Relaxed structures from a DFT study of Si(nPr)Cl3 adsorbed on bare TiN(100)

They can include metastable forms and reference structures, such as a clean host or a free molecule. Learned potentials proposed many of the starting structures, and made any amorphous part.

A slab (C3Cl3H7N52SiTi52), relaxed in r2SCAN+rVV10 with the first 52 atoms held:
118
Lattice="10.77 0 0 0 10.77 0 0 0 27" pbc="T T F"
N 0 0 5
Ti 2.071 0.414 5
N 4.142 0.828 5
Ti 6.213 1.243 5
N 8.285 1.657 5
Ti 10.356 2.071 5
N 1.657 2.485 5
Ti 3.728 2.9 5
N 5.799 3.314 5
Ti 7.87 3.728 5
N 9.941 4.142 5
Ti 1.243 4.557 5
N 3.314 4.971 5
Ti 5.385 5.385 5
N 7.456 5.799 5
Ti 9.527 6.213 5
N 0.828 6.628 5
Ti 2.9 7.042 5
N 4.971 7.456 5
Ti 7.042 7.87 5
N 9.113 8.285 5
Ti 0.414 8.699 5
N 2.485 9.113 5
Ti 4.557 9.527 5
N 6.628 9.941 5
Ti 8.699 10.356 5
Ti 0 0 7.112
N 2.071 0.414 7.112
Ti 4.142 0.828 7.112
N 6.213 1.243 7.112
Ti 8.285 1.657 7.112
N 10.356 2.071 7.112
Ti 1.657 2.485 7.112
N 3.728 2.9 7.112
Ti 5.799 3.314 7.112
N 7.87 3.728 7.112
Ti 9.941 4.142 7.112
N 1.243 4.557 7.112
Ti 3.314 4.971 7.112
N 5.385 5.385 7.112
Ti 7.456 5.799 7.112
N 9.527 6.213 7.112
Ti 0.828 6.628 7.112
N 2.9 7.042 7.112
Ti 4.971 7.456 7.112
N 7.042 7.87 7.112
Ti 9.113 8.285 7.112
N 0.414 8.699 7.112
Ti 2.485 9.113 7.112
N 4.557 9.527 7.112
Ti 6.628 9.941 7.112
N 8.699 10.356 7.112
Ti 2.059 0.388 9.23
N 4.139 0.827 9.232
Ti 6.217 1.252 9.209
N 8.287 1.652 9.234
Ti 10.357 2.047 9.23
N 1.657 2.486 9.236
Ti 3.737 2.896 9.209
N 5.799 3.313 9.23
Ti 7.861 3.731 9.209
N 9.942 4.14 9.234
Ti 1.243 4.572 9.225
N 3.312 4.975 9.232
Ti 5.383 5.375 9.21
N 7.459 5.8 9.232
Ti 9.532 6.24 9.23
N 0.824 6.633 9.246
Ti 2.879 7.058 9.227
N 4.973 7.456 9.233
Ti 7.065 7.871 9.219
N 9.119 8.289 9.248
N 2.478 9.11 9.248
Ti 4.532 9.527 9.218
N 6.627 9.942 9.233
Ti 8.725 10.341 9.228
Ti 0.413 8.704 9.262
N 0.004 10.765 9.255
Ti 4.141 0.848 11.221
Ti 8.265 1.654 11.222
Ti 1.67 2.51 11.224
Ti 5.799 3.313 11.225
Ti 9.93 4.115 11.22
Ti 3.332 4.971 11.219
Ti 7.458 5.78 11.221
Ti 4.995 7.444 11.218
Ti 6.603 9.955 11.217
Ti 10.758 0.117 11.302
N 2.082 0.434 11.335
Ti 0.839 6.518 11.253
N 2.91 7.026 11.35
N 7.014 7.86 11.349
Ti 8.984 8.272 11.313
Ti 2.614 9.128 11.313
N 4.583 9.537 11.348
N 8.684 10.371 11.334
N 6.212 1.252 11.369
N 10.349 2.087 11.382
N 3.737 2.903 11.372
N 7.862 3.726 11.372
N 1.248 4.548 11.386
N 5.386 5.376 11.37
N 9.521 6.195 11.351
N 0.416 8.689 11.692
Si 0.418 8.676 13.416
Cl 8.906 8.291 13.838
Cl 2.675 9.195 13.837
H 10.748 6.309 13.872
H 1.736 6.663 13.87
Cl 0.012 10.714 14.013
C 0.753 7.004 14.223
C 0.754 7.004 15.755
H 0.294 4.897 15.981
H 2.021 5.259 15.988
H 10.552 7.355 16.113
H 1.504 7.714 16.114
C 1.043 5.618 16.317
H 1.038 5.623 17.408

A slab (C3Cl3H7N52SiTi52), relaxed in r2SCAN+rVV10 with the first 52 atoms held:
118
Lattice="10.77 0 0 0 10.77 0 0 0 27" pbc="T T F"
N 0 0 5
Ti 2.071 0.414 5
N 4.142 0.828 5
Ti 6.213 1.243 5
N 8.285 1.657 5
Ti 10.356 2.071 5
N 1.657 2.485 5
Ti 3.728 2.9 5
N 5.799 3.314 5
Ti 7.87 3.728 5
N 9.941 4.142 5
Ti 1.243 4.557 5
N 3.314 4.971 5
Ti 5.385 5.385 5
N 7.456 5.799 5
Ti 9.527 6.213 5
N 0.828 6.628 5
Ti 2.9 7.042 5
N 4.971 7.456 5
Ti 7.042 7.87 5
N 9.113 8.285 5
Ti 0.414 8.699 5
N 2.485 9.113 5
Ti 4.557 9.527 5
N 6.628 9.941 5
Ti 8.699 10.356 5
Ti 0 0 7.112
N 2.071 0.414 7.112
Ti 4.142 0.828 7.112
N 6.213 1.243 7.112
Ti 8.285 1.657 7.112
N 10.356 2.071 7.112
Ti 1.657 2.485 7.112
N 3.728 2.9 7.112
Ti 5.799 3.314 7.112
N 7.87 3.728 7.112
Ti 9.941 4.142 7.112
N 1.243 4.557 7.112
Ti 3.314 4.971 7.112
N 5.385 5.385 7.112
Ti 7.456 5.799 7.112
N 9.527 6.213 7.112
Ti 0.828 6.628 7.112
N 2.9 7.042 7.112
Ti 4.971 7.456 7.112
N 7.042 7.87 7.112
Ti 9.113 8.285 7.112
N 0.414 8.699 7.112
Ti 2.485 9.113 7.112
N 4.557 9.527 7.112
Ti 6.628 9.941 7.112
N 8.699 10.356 7.112
Ti 2.073 0.413 9.218
N 4.143 0.828 9.238
Ti 6.216 1.235 9.226
N 8.285 1.654 9.234
Ti 10.354 2.07 9.222
N 1.656 2.485 9.238
Ti 3.728 2.901 9.219
N 5.8 3.313 9.239
Ti 7.871 3.727 9.22
N 9.94 4.144 9.238
Ti 1.241 4.556 9.221
N 3.314 4.971 9.238
Ti 5.385 5.388 9.22
N 7.456 5.801 9.24
Ti 9.525 6.22 9.229
N 0.828 6.628 9.239
Ti 2.898 7.042 9.219
N 4.972 7.457 9.239
Ti 7.048 7.88 9.231
N 9.112 8.284 9.239
Ti 0.406 8.696 9.224
N 2.486 9.113 9.24
Ti 4.567 9.528 9.227
N 6.629 9.941 9.237
Ti 8.691 10.347 9.24
N 10.768 10.768 9.236
Ti 4.138 0.831 11.228
Ti 8.283 1.662 11.224
Ti 1.658 2.486 11.227
Ti 5.797 3.316 11.227
Ti 9.939 4.143 11.23
Ti 3.315 4.97 11.229
Ti 7.453 5.798 11.229
Ti 0.833 6.626 11.229
Ti 4.969 7.453 11.229
Ti 2.486 9.112 11.228
Ti 0.006 10.768 11.221
Ti 9.116 8.282 11.261
Ti 6.626 9.943 11.261
N 2.071 0.415 11.384
N 6.21 1.251 11.373
N 10.357 2.07 11.38
N 3.727 2.9 11.383
N 7.869 3.729 11.384
N 1.244 4.555 11.385
N 5.383 5.384 11.383
N 9.53 6.207 11.381
N 2.9 7.041 11.383
N 7.038 7.863 11.371
N 0.422 8.7 11.374
N 4.549 9.527 11.378
N 8.703 10.362 11.392
H 9.915 0.466 13.795
H 7.888 1.886 13.752
H 10.166 3.038 13.898
Cl 6.421 9.947 14.084
Cl 9.208 8.129 14.151
H 8.838 4.013 14.553
C 9.313 0.563 14.707
C 8.513 1.871 14.658
C 9.416 3.097 14.692
Si 8.295 9.803 14.922
H 10.016 0.576 15.548
H 7.8 1.911 15.488
H 9.946 3.167 15.644
Cl 7.981 9.445 16.909

A slab (C3Cl3H7N52SiTi52), relaxed in r2SCAN+rVV10 with the first 52 atoms held:
118
Lattice="10.77 0 0 0 10.77 0 0 0 27" pbc="T T F"
N 0 0 5
Ti 2.071 0.414 5
N 4.142 0.828 5
Ti 6.213 1.243 5
N 8.285 1.657 5
Ti 10.356 2.071 5
N 1.657 2.485 5
Ti 3.728 2.9 5
N 5.799 3.314 5
Ti 7.87 3.728 5
N 9.941 4.142 5
Ti 1.243 4.557 5
N 3.314 4.971 5
Ti 5.385 5.385 5
N 7.456 5.799 5
Ti 9.527 6.213 5
N 0.828 6.628 5
Ti 2.9 7.042 5
N 4.971 7.456 5
Ti 7.042 7.87 5
N 9.113 8.285 5
Ti 0.414 8.699 5
N 2.485 9.113 5
Ti 4.557 9.527 5
N 6.628 9.941 5
Ti 8.699 10.356 5
Ti 0 0 7.112
N 2.071 0.414 7.112
Ti 4.142 0.828 7.112
N 6.213 1.243 7.112
Ti 8.285 1.657 7.112
N 10.356 2.071 7.112
Ti 1.657 2.485 7.112
N 3.728 2.9 7.112
Ti 5.799 3.314 7.112
N 7.87 3.728 7.112
Ti 9.941 4.142 7.112
N 1.243 4.557 7.112
Ti 3.314 4.971 7.112
N 5.385 5.385 7.112
Ti 7.456 5.799 7.112
N 9.527 6.213 7.112
Ti 0.828 6.628 7.112
N 2.9 7.042 7.112
Ti 4.971 7.456 7.112
N 7.042 7.87 7.112
Ti 9.113 8.285 7.112
N 0.414 8.699 7.112
Ti 2.485 9.113 7.112
N 4.557 9.527 7.112
Ti 6.628 9.941 7.112
N 8.699 10.356 7.112
Ti 2.064 0.411 9.228
N 4.142 0.827 9.24
Ti 6.22 1.222 9.22
N 8.288 1.653 9.245
Ti 10.36 2.055 9.23
N 1.656 2.486 9.242
Ti 3.728 2.9 9.225
N 5.801 3.311 9.24
Ti 7.87 3.729 9.224
N 9.94 4.142 9.243
Ti 1.24 4.565 9.23
N 3.313 4.973 9.24
Ti 5.384 5.39 9.221
N 7.457 5.805 9.245
Ti 9.532 6.233 9.234
N 0.825 6.629 9.249
Ti 2.882 7.039 9.227
N 4.971 7.459 9.241
Ti 7.056 7.894 9.226
N 9.112 8.285 9.225
Ti 0.389 8.695 9.228
N 2.485 9.112 9.241
Ti 4.582 9.533 9.216
Ti 8.69 10.337 9.238
N 6.63 9.942 9.27
N 10.765 10.766 9.256
Ti 4.145 0.823 11.234
Ti 8.286 1.651 11.24
Ti 1.656 2.485 11.236
Ti 5.801 3.318 11.228
Ti 9.939 4.14 11.233
Ti 3.317 4.975 11.235
Ti 7.451 5.794 11.245
Ti 4.974 7.464 11.231
Ti 2.487 9.111 11.227
Ti 0.013 0.004 11.31
N 6.209 1.262 11.325
N 9.521 6.197 11.34
Ti 0.836 6.625 11.311
N 7.036 7.861 11.342
Ti 9.093 8.28 11.319
N 0.431 8.702 11.286
N 4.542 9.524 11.324
N 8.695 10.365 11.325
N 2.081 0.414 11.366
N 10.357 2.074 11.377
N 3.731 2.901 11.375
N 7.868 3.727 11.376
N 1.246 4.55 11.374
N 5.382 5.386 11.376
N 2.909 7.045 11.358
Ti 6.621 9.947 11.453
H 8.104 6.055 13.716
Si 9.764 8.39 13.831
Cl 6.522 10.035 13.811
Cl 0.718 6.981 13.943
Cl 10.752 10.338 14.017
H 6.777 6.983 14.44
C 7.538 6.226 14.645
H 7.046 5.288 14.91
C 9.052 8.102 15.547
C 8.494 6.685 15.749
H 8.251 8.841 15.656
H 9.321 5.974 15.827
H 9.81 8.327 16.304
H 7.967 6.649 16.707

A slab (C3Cl3H7N52SiTi52), relaxed in rev-vdW-DF2 with the first 52 atoms held:
118
Lattice="10.7851 0 0 0 10.7851 0 0 0 27.0378" pbc="T T F"
N 0 0 5.007
Ti 2.074 0.415 5.007
N 4.148 0.829 5.007
Ti 6.222 1.245 5.007
N 8.297 1.659 5.007
Ti 10.37 2.074 5.007
N 1.659 2.489 5.007
Ti 3.733 2.904 5.007
N 5.807 3.319 5.007
Ti 7.881 3.733 5.007
N 9.955 4.148 5.007
Ti 1.245 4.563 5.007
N 3.319 4.978 5.007
Ti 5.393 5.393 5.007
N 7.466 5.807 5.007
Ti 9.54 6.222 5.007
N 0.829 6.637 5.007
Ti 2.904 7.052 5.007
N 4.978 7.466 5.007
Ti 7.052 7.881 5.007
N 9.126 8.297 5.007
Ti 0.415 8.711 5.007
N 2.489 9.126 5.007
Ti 4.563 9.54 5.007
N 6.637 9.955 5.007
Ti 8.711 10.37 5.007
Ti 0 0 7.122
N 2.074 0.415 7.122
Ti 4.148 0.829 7.122
N 6.222 1.245 7.122
Ti 8.297 1.659 7.122
N 10.37 2.074 7.122
Ti 1.659 2.489 7.122
N 3.733 2.904 7.122
Ti 5.807 3.319 7.122
N 7.881 3.733 7.122
Ti 9.955 4.148 7.122
N 1.245 4.563 7.122
Ti 3.319 4.978 7.122
N 5.393 5.393 7.122
Ti 7.466 5.807 7.122
N 9.54 6.222 7.122
Ti 0.829 6.637 7.122
N 2.904 7.052 7.122
Ti 4.978 7.466 7.122
N 7.052 7.881 7.122
Ti 9.126 8.297 7.122
N 0.415 8.711 7.122
Ti 2.489 9.126 7.122
N 4.563 9.54 7.122
Ti 6.637 9.955 7.122
N 8.711 10.37 7.122
Ti 2.054 0.39 9.242
N 4.142 0.828 9.246
Ti 6.226 1.252 9.22
N 8.299 1.654 9.247
Ti 10.373 2.044 9.23
N 1.658 2.492 9.248
Ti 3.741 2.902 9.22
N 5.808 3.318 9.244
Ti 7.875 3.736 9.221
N 9.956 4.146 9.248
Ti 1.242 4.593 9.229
N 3.317 4.983 9.246
Ti 5.391 5.385 9.22
N 7.474 5.81 9.248
Ti 9.559 6.254 9.242
Ti 2.873 7.06 9.243
N 4.981 7.467 9.249
Ti 7.078 7.883 9.237
Ti 0.41 8.71 9.169
Ti 4.543 9.54 9.232
Ti 8.743 10.356 9.244
N 0.825 6.652 9.268
N 9.137 8.301 9.272
N 2.477 9.121 9.268
N 6.636 9.954 9.251
N 0.004 10.77 9.268
Ti 4.145 0.846 11.232
Ti 8.281 1.655 11.237
Ti 1.669 2.509 11.233
Ti 5.809 3.318 11.24
Ti 9.945 4.131 11.234
Ti 3.334 4.981 11.236
Ti 7.471 5.789 11.236
Ti 4.999 7.456 11.233
Ti 6.617 9.968 11.237
Ti 9.028 8.284 11.33
Ti 2.567 9.134 11.291
Ti 10.772 0.101 11.353
N 2.087 0.428 11.371
N 6.218 1.25 11.388
N 10.364 2.095 11.358
N 3.741 2.906 11.384
N 7.875 3.732 11.384
N 1.252 4.543 11.359
N 5.396 5.386 11.386
N 9.526 6.213 11.354
Ti 0.842 6.538 11.353
N 2.922 7.044 11.371
N 7.044 7.879 11.389
N 4.562 9.542 11.388
N 8.691 10.375 11.355
N 0.458 8.721 11.964
H 3.153 8.335 13.713
Si 0.274 8.685 13.692
H 2.813 10.098 13.712
Cl 10.618 0.248 13.849
Cl 0.77 6.349 13.85
Cl 8.999 8.273 14.104
C 2.911 9.203 14.36
H 5.014 9.608 14.775
C 1.568 8.944 15.055
C 4.076 9.428 15.324
H 1.631 8.046 15.685
H 1.288 9.805 15.678
H 4.224 8.551 15.971
H 3.887 10.299 15.969

A slab (C3Cl3H7N52SiTi52), relaxed in vdW-DF2 with the first 52 atoms held:
118
Lattice="11.0371 0 0 0 11.0371 0 0 0 27.6696" pbc="T T F"
N 0 0 5.124
Ti 2.122 0.424 5.124
N 4.245 0.849 5.124
Ti 6.367 1.274 5.124
N 8.491 1.698 5.124
Ti 10.613 2.122 5.124
N 1.698 2.547 5.124
Ti 3.821 2.972 5.124
N 5.943 3.396 5.124
Ti 8.065 3.821 5.124
N 10.188 4.245 5.124
Ti 1.274 4.67 5.124
N 3.396 5.094 5.124
Ti 5.519 5.519 5.124
N 7.641 5.943 5.124
Ti 9.763 6.367 5.124
N 0.849 6.792 5.124
Ti 2.972 7.217 5.124
N 5.094 7.641 5.124
Ti 7.217 8.065 5.124
N 9.339 8.491 5.124
Ti 0.424 8.915 5.124
N 2.547 9.339 5.124
Ti 4.67 9.763 5.124
N 6.792 10.188 5.124
Ti 8.915 10.613 5.124
Ti 0 0 7.288
N 2.122 0.424 7.288
Ti 4.245 0.849 7.288
N 6.367 1.274 7.288
Ti 8.491 1.698 7.288
N 10.613 2.122 7.288
Ti 1.698 2.547 7.288
N 3.821 2.972 7.288
Ti 5.943 3.396 7.288
N 8.065 3.821 7.288
Ti 10.188 4.245 7.288
N 1.274 4.67 7.288
Ti 3.396 5.094 7.288
N 5.519 5.519 7.288
Ti 7.641 5.943 7.288
N 9.763 6.367 7.288
Ti 0.849 6.792 7.288
N 2.972 7.217 7.288
Ti 5.094 7.641 7.288
N 7.217 8.065 7.288
Ti 9.339 8.491 7.288
N 0.424 8.915 7.288
Ti 2.547 9.339 7.288
N 4.67 9.763 7.288
Ti 6.792 10.188 7.288
N 8.915 10.613 7.288
Ti 0.419 8.902 9.342
Ti 6.37 1.28 9.433
Ti 10.614 2.097 9.443
Ti 3.831 2.969 9.431
Ti 8.058 3.826 9.435
Ti 1.269 4.716 9.438
Ti 5.515 5.512 9.435
Ti 2.099 0.391 9.464
N 4.237 0.845 9.472
N 8.492 1.692 9.471
N 1.698 2.552 9.467
N 5.944 3.396 9.468
N 10.188 4.246 9.475
N 3.396 5.101 9.47
N 7.651 5.946 9.477
Ti 9.798 6.411 9.476
N 0.842 6.815 9.525
Ti 2.922 7.225 9.471
N 5.096 7.642 9.479
Ti 7.249 8.066 9.459
N 9.359 8.496 9.513
N 2.527 9.331 9.508
Ti 4.649 9.762 9.45
N 6.789 10.186 9.48
Ti 8.953 10.592 9.477
N 0.005 11.017 9.494
Ti 4.231 0.867 11.503
Ti 8.462 1.695 11.501
Ti 1.72 2.582 11.487
Ti 5.943 3.392 11.508
Ti 10.17 4.215 11.505
Ti 3.43 5.098 11.505
Ti 7.642 5.91 11.507
Ti 5.125 7.63 11.504
Ti 6.762 10.21 11.51
Ti 11.033 0.145 11.601
N 2.135 0.443 11.633
N 6.361 1.278 11.642
N 10.607 2.143 11.616
N 3.83 2.973 11.635
N 8.057 3.817 11.64
N 1.288 4.634 11.567
N 5.524 5.51 11.641
N 9.759 6.361 11.624
N 2.984 7.207 11.632
Ti 9.209 8.468 11.622
Ti 2.632 9.334 11.571
N 8.897 10.62 11.626
N 7.212 8.062 11.655
N 4.655 9.762 11.653
Ti 0.873 6.624 11.761
N 0.495 8.986 12.367
Si 0.232 9.206 14.043
Cl 0.925 6.092 14.177
H 3.153 8.377 14.23
Cl 10.897 0.352 14.285
Cl 9.296 8.474 14.504
H 3.065 10.131 14.469
C 2.939 9.16 14.967
C 1.478 9.003 15.456
H 4.988 9.161 15.729
H 1.341 8.031 15.925
C 3.969 9.052 16.11
H 1.245 9.779 16.192
H 3.893 8.08 16.605
H 3.803 9.829 16.861

A slab (C3Cl3H7N52SiTi52), relaxed in rev-vdW-DF2 with the first 52 atoms held:
118
Lattice="10.7851 0 0 0 10.7851 0 0 0 27.0378" pbc="T T F"
N 0 0 5.007
Ti 2.074 0.415 5.007
N 4.148 0.829 5.007
Ti 6.222 1.245 5.007
N 8.297 1.659 5.007
Ti 10.37 2.074 5.007
N 1.659 2.489 5.007
Ti 3.733 2.904 5.007
N 5.807 3.319 5.007
Ti 7.881 3.733 5.007
N 9.955 4.148 5.007
Ti 1.245 4.563 5.007
N 3.319 4.978 5.007
Ti 5.393 5.393 5.007
N 7.466 5.807 5.007
Ti 9.54 6.222 5.007
N 0.829 6.637 5.007
Ti 2.904 7.052 5.007
N 4.978 7.466 5.007
Ti 7.052 7.881 5.007
N 9.126 8.297 5.007
Ti 0.415 8.711 5.007
N 2.489 9.126 5.007
Ti 4.563 9.54 5.007
N 6.637 9.955 5.007
Ti 8.711 10.37 5.007
Ti 0 0 7.122
N 2.074 0.415 7.122
Ti 4.148 0.829 7.122
N 6.222 1.245 7.122
Ti 8.297 1.659 7.122
N 10.37 2.074 7.122
Ti 1.659 2.489 7.122
N 3.733 2.904 7.122
Ti 5.807 3.319 7.122
N 7.881 3.733 7.122
Ti 9.955 4.148 7.122
N 1.245 4.563 7.122
Ti 3.319 4.978 7.122
N 5.393 5.393 7.122
Ti 7.466 5.807 7.122
N 9.54 6.222 7.122
Ti 0.829 6.637 7.122
N 2.904 7.052 7.122
Ti 4.978 7.466 7.122
N 7.052 7.881 7.122
Ti 9.126 8.297 7.122
N 0.415 8.711 7.122
Ti 2.489 9.126 7.122
N 4.563 9.54 7.122
Ti 6.637 9.955 7.122
N 8.711 10.37 7.122
Ti 2.065 0.412 9.236
Ti 6.229 1.223 9.229
Ti 10.374 2.058 9.239
Ti 3.733 2.904 9.233
Ti 7.882 3.734 9.231
Ti 1.242 4.573 9.239
Ti 5.391 5.397 9.229
Ti 9.546 6.242 9.244
Ti 2.886 7.048 9.236
Ti 7.065 7.906 9.236
N 9.124 8.296 9.235
Ti 0.39 8.707 9.238
Ti 4.588 9.546 9.226
Ti 8.702 10.351 9.248
N 4.147 0.828 9.253
N 8.3 1.655 9.258
N 1.658 2.489 9.255
N 5.809 3.315 9.252
N 9.954 4.148 9.256
N 3.318 4.979 9.254
N 7.467 5.813 9.256
N 0.826 6.639 9.261
N 4.978 7.469 9.254
N 2.489 9.125 9.254
N 6.64 9.956 9.281
N 10.78 10.78 9.266
Ti 4.15 0.826 11.248
Ti 1.659 2.489 11.249
Ti 5.809 3.322 11.241
Ti 9.952 4.147 11.247
Ti 3.322 4.981 11.248
Ti 4.98 7.473 11.245
Ti 2.49 9.124 11.24
Ti 0.012 0.004 11.324
N 6.218 1.264 11.342
Ti 8.298 1.654 11.253
Ti 7.461 5.802 11.254
Ti 0.838 6.634 11.326
Ti 9.107 8.291 11.323
N 0.43 8.714 11.304
N 4.548 9.537 11.34
N 8.708 10.38 11.342
N 2.084 0.415 11.379
N 10.371 2.077 11.39
N 3.736 2.905 11.389
N 7.879 3.733 11.39
N 1.248 4.556 11.388
N 5.39 5.393 11.39
N 9.534 6.206 11.359
N 2.913 7.055 11.372
N 7.045 7.871 11.359
Ti 6.63 9.961 11.464
H 8.019 6.125 13.792
Si 9.769 8.409 13.846
Cl 6.533 10.047 13.825
Cl 0.733 6.991 13.954
Cl 10.778 10.375 14.019
H 6.72 7.013 14.631
C 7.516 6.265 14.77
H 7.056 5.304 15.045
C 9.09 8.137 15.592
H 8.288 8.885 15.713
C 8.535 6.718 15.822
H 9.369 5.998 15.854
H 9.874 8.37 16.331
H 8.059 6.682 16.815

A slab (C3Cl3H7N52SiTi52), relaxed in vdW-DF2 with the first 52 atoms held:
118
Lattice="11.0371 0 0 0 11.0371 0 0 0 27.6696" pbc="T T F"
N 0 0 5.124
Ti 2.122 0.424 5.124
N 4.245 0.849 5.124
Ti 6.367 1.274 5.124
N 8.491 1.698 5.124
Ti 10.613 2.122 5.124
N 1.698 2.547 5.124
Ti 3.821 2.972 5.124
N 5.943 3.396 5.124
Ti 8.065 3.821 5.124
N 10.188 4.245 5.124
Ti 1.274 4.67 5.124
N 3.396 5.094 5.124
Ti 5.519 5.519 5.124
N 7.641 5.943 5.124
Ti 9.763 6.367 5.124
N 0.849 6.792 5.124
Ti 2.972 7.217 5.124
N 5.094 7.641 5.124
Ti 7.217 8.065 5.124
N 9.339 8.491 5.124
Ti 0.424 8.915 5.124
N 2.547 9.339 5.124
Ti 4.67 9.763 5.124
N 6.792 10.188 5.124
Ti 8.915 10.613 5.124
Ti 0 0 7.288
N 2.122 0.424 7.288
Ti 4.245 0.849 7.288
N 6.367 1.274 7.288
Ti 8.491 1.698 7.288
N 10.613 2.122 7.288
Ti 1.698 2.547 7.288
N 3.821 2.972 7.288
Ti 5.943 3.396 7.288
N 8.065 3.821 7.288
Ti 10.188 4.245 7.288
N 1.274 4.67 7.288
Ti 3.396 5.094 7.288
N 5.519 5.519 7.288
Ti 7.641 5.943 7.288
N 9.763 6.367 7.288
Ti 0.849 6.792 7.288
N 2.972 7.217 7.288
Ti 5.094 7.641 7.288
N 7.217 8.065 7.288
Ti 9.339 8.491 7.288
N 0.424 8.915 7.288
Ti 2.547 9.339 7.288
N 4.67 9.763 7.288
Ti 6.792 10.188 7.288
N 8.915 10.613 7.288
Ti 3.821 2.972 9.45
Ti 8.066 3.819 9.446
Ti 5.516 5.525 9.443
Ti 4.706 9.771 9.445
Ti 2.112 0.419 9.455
N 4.244 0.848 9.478
Ti 6.377 1.242 9.451
N 8.495 1.693 9.484
Ti 10.618 2.1 9.458
N 1.697 2.547 9.481
N 5.946 3.392 9.479
N 10.186 4.245 9.482
Ti 1.27 4.683 9.458
N 3.395 5.096 9.479
N 7.642 5.949 9.483
Ti 9.774 6.395 9.468
N 0.845 6.795 9.486
Ti 2.946 7.213 9.456
N 5.095 7.644 9.48
Ti 7.236 8.102 9.46
N 9.337 8.491 9.464
Ti 0.391 8.911 9.469
N 2.548 9.338 9.479
N 6.796 10.188 9.499
Ti 8.901 10.587 9.48
N 11.032 11.033 9.493
Ti 4.241 0.847 11.513
Ti 8.493 1.693 11.52
Ti 1.696 2.553 11.517
Ti 5.945 3.398 11.508
Ti 10.182 4.243 11.514
Ti 3.404 5.098 11.517
Ti 7.634 5.931 11.515
Ti 5.099 7.648 11.51
Ti 2.553 9.336 11.504
Ti 0.024 0.01 11.601
N 2.133 0.426 11.635
N 6.362 1.292 11.6
N 10.613 2.127 11.646
N 3.823 2.973 11.642
N 8.062 3.821 11.645
N 1.277 4.663 11.642
N 5.517 5.517 11.643
N 9.753 6.35 11.615
Ti 0.862 6.786 11.607
N 2.983 7.22 11.627
N 7.211 8.055 11.621
Ti 9.311 8.482 11.621
N 0.446 8.919 11.555
N 4.657 9.761 11.597
N 8.905 10.623 11.599
Ti 6.776 10.2 11.781
Si 9.973 8.607 14.223
Cl 6.684 10.275 14.172
H 7.979 6.38 14.332
Cl 0.728 7.142 14.308
Cl 11.02 10.614 14.372
H 6.816 7.272 15.317
C 7.608 6.52 15.357
H 7.174 5.572 15.68
C 9.329 8.367 16.008
H 8.554 9.127 16.15
H 9.556 6.214 16.259
C 8.751 6.954 16.301
H 10.14 8.592 16.708
H 8.377 6.943 17.33
